Relaxed structures from a DFT study of CHCHC adsorbed on Si-terminated TaSi2(10-12)

They can include metastable forms and reference structures, such as a clean host or a free molecule. Learned potentials proposed many of the starting structures, and made any amorphous part.

A slab (C3H2Si60Ta27), relaxed in rev-vdW-DF2 with the first 45 atoms held:
92
Lattice="14.3049 0 0 -4.6427 10.6756 0 0 0 22.5" pbc="T T F"
Si 10.787 1.638 6
Si 6.519 2.264 6.038
Si -0.298 5.197 6
Si 9.74 5.822 6.038
Si 2.923 8.755 6
Si -1.344 9.381 6.038
Si 13.721 0.529 6.488
Si 2.636 4.087 6.488
Si 5.857 7.646 6.488
Ta 8.317 0.564 6.88
Si 4.068 1.101 6.86
Ta 11.538 4.123 6.88
Si 7.289 4.66 6.86
Ta 0.454 7.681 6.88
Si 10.509 8.218 6.86
Ta 0.257 3.004 7.31
Ta 3.478 6.563 7.31
Ta 6.698 10.121 7.31
Ta 1.67 0.107 7.74
Ta 4.891 3.665 7.74
Ta 8.112 7.224 7.74
Si 9.069 3.049 7.759
Si -2.015 6.607 7.759
Si 1.205 10.166 7.759
Si 12.182 1.921 8.132
Si 1.098 5.48 8.132
Si 4.319 9.038 8.132
Si 6.761 2.045 8.581
Si 2.493 2.671 8.62
Si 9.981 5.604 8.581
Si 5.714 6.229 8.62
Si -1.103 9.162 8.581
Si 8.935 9.788 8.62
Si 9.695 0.936 9.069
Si -1.389 4.494 9.069
Si 1.831 8.053 9.069
Si 0.042 1.508 9.442
Si 3.263 5.067 9.442
Si 6.483 8.625 9.442
Ta 4.291 0.971 9.461
Ta 7.512 4.53 9.461
Ta 10.733 8.088 9.461
Ta 10.536 3.411 9.891
Ta -0.548 6.97 9.891
Ta 2.672 10.528 9.891
Ta 11.955 0.508 10.304
Si 5.041 3.439 10.308
Ta 0.863 4.07 10.291
Si 8.278 6.999 10.339
Ta 4.085 7.625 10.321
Si -2.802 10.562 10.315
Si 8.182 2.323 10.691
Si 11.409 5.869 10.679
Si 0.315 9.446 10.704
Si 2.702 2.453 11.249
Si 12.764 3.083 11.163
Si 5.962 6.01 11.183
Si 1.704 6.642 11.171
Si 9.183 9.579 11.219
Si 4.923 10.185 11.17
Si 5.638 1.353 11.72
Si 8.858 4.909 11.707
Si -2.227 8.479 11.757
Ta 0.274 1.438 12.007
Ta 3.497 4.948 12.026
Ta 6.787 8.511 12.065
Si 10.388 1.927 12.217
Si -0.659 5.466 12.166
Si 2.543 9.046 12.19
Ta 3.318 0.226 12.4
Ta 6.536 3.761 12.378
Ta 9.795 7.336 12.447
Ta 7.918 0.907 12.822
Ta 11.127 4.488 12.835
Si 12.199 0.311 12.941
Si 1.126 3.844 12.931
Ta 0.059 8.03 12.851
Si 4.46 7.319 13
Si -3.776 9.908 13.249
Si 4.117 2.643 13.253
Si 6.674 6.111 13.509
Si 12.79 2.685 13.581
Si 8.869 3.311 13.623
Si 1.742 6.239 13.572
Si -2.122 6.775 13.62
Si 4.865 9.721 13.586
Si 1.011 10.424 13.613
C 7.907 7.517 13.679
C 10.008 8.628 14.51
C 8.903 7.745 14.658
H -3.531 8.507 15.289
H 8.967 7.06 15.516

A slab (C3H2Si60Ta27), relaxed in rev-vdW-DF2 with the first 45 atoms held:
92
Lattice="14.3049 0 0 -4.6427 10.6756 0 0 0 22.5" pbc="T T F"
Si 10.787 1.638 6
Si 6.519 2.264 6.038
Si -0.298 5.197 6
Si 9.74 5.822 6.038
Si 2.923 8.755 6
Si -1.344 9.381 6.038
Si 13.721 0.529 6.488
Si 2.636 4.087 6.488
Si 5.857 7.646 6.488
Ta 8.317 0.564 6.88
Si 4.068 1.101 6.86
Ta 11.538 4.123 6.88
Si 7.289 4.66 6.86
Ta 0.454 7.681 6.88
Si 10.509 8.218 6.86
Ta 0.257 3.004 7.31
Ta 3.478 6.563 7.31
Ta 6.698 10.121 7.31
Ta 1.67 0.107 7.74
Ta 4.891 3.665 7.74
Ta 8.112 7.224 7.74
Si 9.069 3.049 7.759
Si -2.015 6.607 7.759
Si 1.205 10.166 7.759
Si 12.182 1.921 8.132
Si 1.098 5.48 8.132
Si 4.319 9.038 8.132
Si 6.761 2.045 8.581
Si 2.493 2.671 8.62
Si 9.981 5.604 8.581
Si 5.714 6.229 8.62
Si -1.103 9.162 8.581
Si 8.935 9.788 8.62
Si 9.695 0.936 9.069
Si -1.389 4.494 9.069
Si 1.831 8.053 9.069
Si 0.042 1.508 9.442
Si 3.263 5.067 9.442
Si 6.483 8.625 9.442
Ta 4.291 0.971 9.461
Ta 7.512 4.53 9.461
Ta 10.733 8.088 9.461
Ta 10.536 3.411 9.891
Ta -0.548 6.97 9.891
Ta 2.672 10.528 9.891
Ta 11.957 0.526 10.296
Si 5.053 3.454 10.327
Ta 0.861 4.076 10.302
Si 8.279 7.004 10.32
Ta 4.087 7.631 10.292
Si -2.817 10.556 10.307
Si 8.183 2.331 10.701
Si 11.386 5.877 10.698
Si 0.311 9.43 10.697
Si 2.681 2.454 11.241
Si 12.778 3.082 11.156
Si 5.949 6.016 11.202
Si 1.691 6.63 11.224
Si 9.161 9.576 11.246
Si 4.909 10.218 11.154
Si 5.636 1.369 11.71
Si -2.218 8.464 11.729
Si 8.785 4.936 11.811
Ta 0.274 1.407 12.033
Ta 3.502 4.955 11.995
Ta 6.733 8.578 11.996
Si 10.4 1.959 12.185
Si -0.731 5.481 12.165
Si 2.5 9.065 12.196
Ta 3.315 0.207 12.375
Ta 9.758 7.34 12.422
Ta 6.469 3.803 12.493
Ta 7.9 0.938 12.844
Ta 11.1 4.486 12.842
Si 12.211 0.382 12.923
Si 4.451 7.731 12.9
Ta 0.068 8.016 12.854
Si 1.106 3.986 12.967
Si 4.059 2.582 13.241
Si 7.27 6.399 13.294
Si -3.738 9.781 13.252
Si 12.932 2.85 13.578
Si 8.887 3.267 13.631
Si -2.206 6.869 13.632
Si 5.222 10.141 13.588
Si 1.003 10.431 13.638
Si 1.886 6.282 13.77
C 3.819 6.272 13.862
C 6.189 5.28 14.352
C 4.742 5.354 14.449
H 4.319 4.635 15.169
H 6.648 4.771 15.209
